Relaxed structures: P-3m1 La2O2Se(0001) on P63/mmc InSe(0001)

1 cell of La2O2Se(0001) on 1 of InSe(0001), with [2-1-10] along [11-20]; the film is strained by −1.2% and −1.2% in the plane and +1.1% along its normal. The learned potential PET-MAD placed the film on the substrate, for up to three pairs of terminations. DFT then relaxed up to 6 Å on each side of the interface, with the rest of the substrate held and the rest of the film rigid, and the same atoms of each slab alone.

The interface (6 In, 6 La, 6 O and 9 Se atoms), relaxed in r2SCAN+rVV10:
27
Lattice="4.0256 0 0 -2.0128 3.4863 0 0 0 60.48" pbc="T T F"
Se 0.006 2.33 7.82
In 2.019 1.17 9.09
In 2.013 1.162 11.888
Se 0 2.324 13.155
Se 2.013 1.162 16.284
In 0 2.324 17.552
In 0 2.324 20.343
Se 2.013 1.162 21.611
Se 0 2.324 24.74
In 2.013 1.162 26.004
In 2.016 1.157 28.792
Se 0.003 2.319 30.036
O 2.017 1.153 32.84
La 0.003 2.315 33.421
Se 2.016 3.477 35.5
La 2.016 1.153 37.571
O 0.004 2.315 38.216
O 2.016 1.153 39.999
La 0.004 2.315 40.642
Se 2.016 3.477 42.724
La 2.016 1.153 44.806
O 0.004 2.315 45.448
O 2.016 1.153 47.232
La 0.004 2.315 47.874
Se -2.008 3.481 49.963
La 2.014 1.15 52.06
O 0.002 2.313 52.621

The strained slab of P-3m1 La2O2Se(0001) alone (6 La, 6 O and 3 Se atoms), relaxed in r2SCAN+rVV10:
15
Lattice="4.0256 0 0 -2.0128 3.4863 0 0 0 33.6" pbc="T T F"
O 2.016 1.153 6.922
La 0.003 2.317 7.497
Se 2.016 3.477 9.57
La 2.015 1.153 11.647
O 0.002 2.314 12.291
O 2.015 1.152 14.075
La 0.002 2.315 14.718
Se 2.015 3.477 16.799
La 2.015 1.152 18.881
O 0.002 2.314 19.524
O 2.015 1.152 21.307
La 0.002 2.315 21.95
Se -2.009 3.481 24.038
La 2.013 1.15 26.136
O 0.001 2.313 26.696
